Relaxed structures from a DFT study of one HF molecule on free-standing graphene with a six-atom hole (one ring) whose 6 rim atoms each carry one H

They can include metastable forms, forms that only their symmetry keeps from distorting, and reference structures, such as a clean host or a free molecule. Many lattices were held, and may come from another functional. Learned potentials proposed many of the starting structures, and made any amorphous part.

A sheet (66 C, 1 F and 7 H atoms), relaxed in r2SCAN+rVV10:
74
Lattice="14.7365 0 0 -7.3683 12.7622 0 0 0 14" pbc="T T F"
H 7.368 10.937 5.908
C 7.368 9.871 6.076
H -5.792 11.868 6.148
C 6.139 7.798 6.242
C 8.596 7.798 6.241
C -3.677 9.219 6.247
C 3.676 9.219 6.249
C 6.147 9.211 6.157
C 8.589 9.211 6.156
C -4.896 9.935 6.181
C 4.895 9.935 6.183
C -4.862 11.323 6.189
C 4.861 11.323 6.192
H 5.79 11.867 6.151
C 3.686 0.727 6.342
C 6.145 0.713 6.316
C 8.591 0.713 6.317
C 11.05 0.727 6.344
C 4.917 1.427 6.336
C 7.368 1.421 6.322
C 9.819 1.427 6.337
C 7.368 2.845 6.331
C 6.144 3.553 6.339
C 8.591 3.553 6.339
C 6.143 4.967 6.327
C 8.593 4.967 6.327
C 4.909 5.678 6.329
C 7.368 5.672 6.307
C 9.826 5.678 6.329
C -2.458 7.093 6.33
C 2.457 7.093 6.33
C 4.908 7.091 6.288
C 7.368 7.094 6.261
C 9.828 7.091 6.288
C -3.682 7.799 6.285
C -1.225 7.805 6.329
C 1.224 7.805 6.329
C 3.68 7.799 6.285
C -1.223 9.219 6.305
C 1.222 9.219 6.305
C -2.454 9.93 6.277
C -0.001 9.927 6.308
C 2.453 9.93 6.278
C -2.451 11.345 6.285
C 2.45 11.345 6.287
C 0 11.351 6.307
C -3.681 12.045 6.272
C 3.68 12.045 6.274
C -1.223 12.059 6.307
C 1.222 12.059 6.308
C 2.503 1.447 6.423
C 12.233 1.447 6.426
C 2.469 2.835 6.44
C 4.913 2.842 6.356
C 9.823 2.842 6.357
C 12.267 2.835 6.441
C 3.689 3.552 6.388
C 11.046 3.551 6.389
C -1.228 4.973 6.416
C 1.227 4.974 6.416
C 3.686 4.972 6.367
C 11.05 4.972 6.368
C -2.459 5.681 6.372
C 0 5.678 6.399
C 2.458 5.681 6.372
C -0.001 7.099 6.353
H 1.574 0.905 6.484
H 13.162 0.904 6.487
C 0 2.896 6.525
C -1.219 3.559 6.474
C 1.218 3.559 6.473
H 0 1.821 6.603
H 7.363 11.301 7.999
F 7.37 12.232 8.092

A sheet (66 C, 1 F and 7 H atoms), relaxed in r2SCAN+rVV10:
74
Lattice="14.7365 0 0 -7.3683 12.7622 0 0 0 14" pbc="T T F"
H 7.366 10.935 5.879
C 7.367 9.87 6.063
H -5.792 11.867 6.146
C 6.138 7.797 6.25
C 8.596 7.798 6.247
C 6.146 9.211 6.157
C 8.588 9.211 6.152
C -4.897 9.935 6.179
C 4.894 9.935 6.189
C -4.863 11.323 6.189
C 4.861 11.323 6.206
H 5.79 11.867 6.169
C 6.144 0.713 6.335
C 8.59 0.713 6.339
C 7.367 1.421 6.343
C 6.142 4.967 6.347
C 8.592 4.967 6.347
C 4.908 5.678 6.348
C 7.367 5.672 6.323
C 9.826 5.678 6.348
C -2.459 7.093 6.347
C 2.456 7.093 6.348
C 4.907 7.091 6.302
C 7.367 7.094 6.271
C 9.827 7.091 6.3
C -3.682 7.798 6.296
C -1.226 7.805 6.345
C 1.223 7.805 6.346
C 3.679 7.798 6.299
C -3.678 9.219 6.253
C -1.224 9.218 6.319
C 1.222 9.218 6.321
C 3.675 9.218 6.259
C -2.455 9.93 6.287
C -0.001 9.927 6.323
C 2.452 9.93 6.292
C -2.452 11.345 6.297
C 2.449 11.345 6.304
C -0.001 11.351 6.324
C -3.682 12.045 6.282
C 3.679 12.045 6.295
C -1.224 12.059 6.323
C 1.221 12.059 6.327
C 3.686 0.727 6.36
C 11.049 0.727 6.372
C 2.502 1.447 6.449
C 4.916 1.427 6.356
C 9.818 1.427 6.363
C 4.912 2.842 6.379
C 7.367 2.845 6.354
C 9.822 2.841 6.385
C 3.689 3.551 6.413
C 6.143 3.553 6.361
C 8.591 3.553 6.363
C 11.046 3.551 6.418
C -1.228 4.973 6.445
C 1.226 4.973 6.443
C 3.685 4.972 6.39
C 11.049 4.972 6.392
C -2.46 5.68 6.396
C -0.001 5.678 6.425
C 2.458 5.68 6.395
C -0.001 7.099 6.373
H 1.573 0.904 6.511
H 13.161 0.904 6.527
C 12.232 1.447 6.461
C 2.468 2.834 6.468
C 12.266 2.835 6.476
C -1.219 3.559 6.508
C 1.217 3.558 6.505
H -0.001 1.821 6.645
C -0.001 2.896 6.563
H 7.389 11.202 7.96
F 7.387 12.126 8.121

A sheet (66 C, 1 F and 7 H atoms), relaxed in r2SCAN+rVV10:
74
Lattice="14.7365 0 0 -7.3683 12.7622 0 0 0 14" pbc="T T F"
F 7.365 12.252 5.916
H 7.368 11.319 5.993
H 0 1.817 7.368
C 0 2.892 7.446
H 1.574 0.902 7.486
H 13.163 0.901 7.49
C 2.503 1.444 7.548
C 2.47 2.831 7.532
C 12.267 2.831 7.534
C -1.218 3.555 7.5
C 1.218 3.555 7.498
C 3.687 0.723 7.632
C 11.05 0.723 7.635
C 4.917 1.423 7.638
C 9.819 1.423 7.641
C 12.233 1.443 7.552
C 4.913 2.838 7.618
C 7.368 2.841 7.645
C 9.823 2.837 7.62
C 3.69 3.548 7.585
C 6.145 3.549 7.637
C 8.592 3.549 7.638
C 11.047 3.547 7.587
C -1.227 4.969 7.558
C 1.227 4.97 7.557
C 3.686 4.968 7.608
C 11.05 4.968 7.609
C -2.459 5.676 7.604
C 0 5.674 7.575
C 2.459 5.677 7.603
C 4.91 5.674 7.649
C 9.827 5.674 7.65
C -2.458 7.089 7.648
C 0 7.095 7.623
C 2.457 7.089 7.648
C -1.225 7.801 7.649
C 1.224 7.801 7.649
C 6.145 0.709 7.66
C 8.591 0.709 7.661
C 7.368 1.417 7.655
C 6.143 4.963 7.651
C 8.593 4.963 7.651
C 7.368 5.668 7.673
C 4.908 7.087 7.693
C 7.368 7.09 7.722
C 9.828 7.087 7.693
C -3.681 7.794 7.695
C 3.681 7.794 7.696
C 6.14 7.793 7.743
C 8.596 7.794 7.743
C -3.677 9.215 7.734
C -1.223 9.214 7.673
C 1.223 9.214 7.674
C 3.676 9.214 7.735
C -2.454 9.926 7.702
C 0 9.923 7.671
C 2.453 9.926 7.704
C -2.451 11.341 7.692
C 0 11.347 7.671
C 2.45 11.341 7.694
C -3.681 12.041 7.706
C 3.68 12.041 7.709
C -1.223 12.055 7.669
C 1.222 12.055 7.671
C 6.147 9.207 7.831
C 8.589 9.207 7.83
C -4.896 9.931 7.803
C 4.895 9.931 7.804
C -4.862 11.319 7.792
C 4.861 11.319 7.796
H -5.791 11.864 7.835
H 5.79 11.863 7.839
C 7.368 9.867 7.914
H 7.368 10.934 8.084
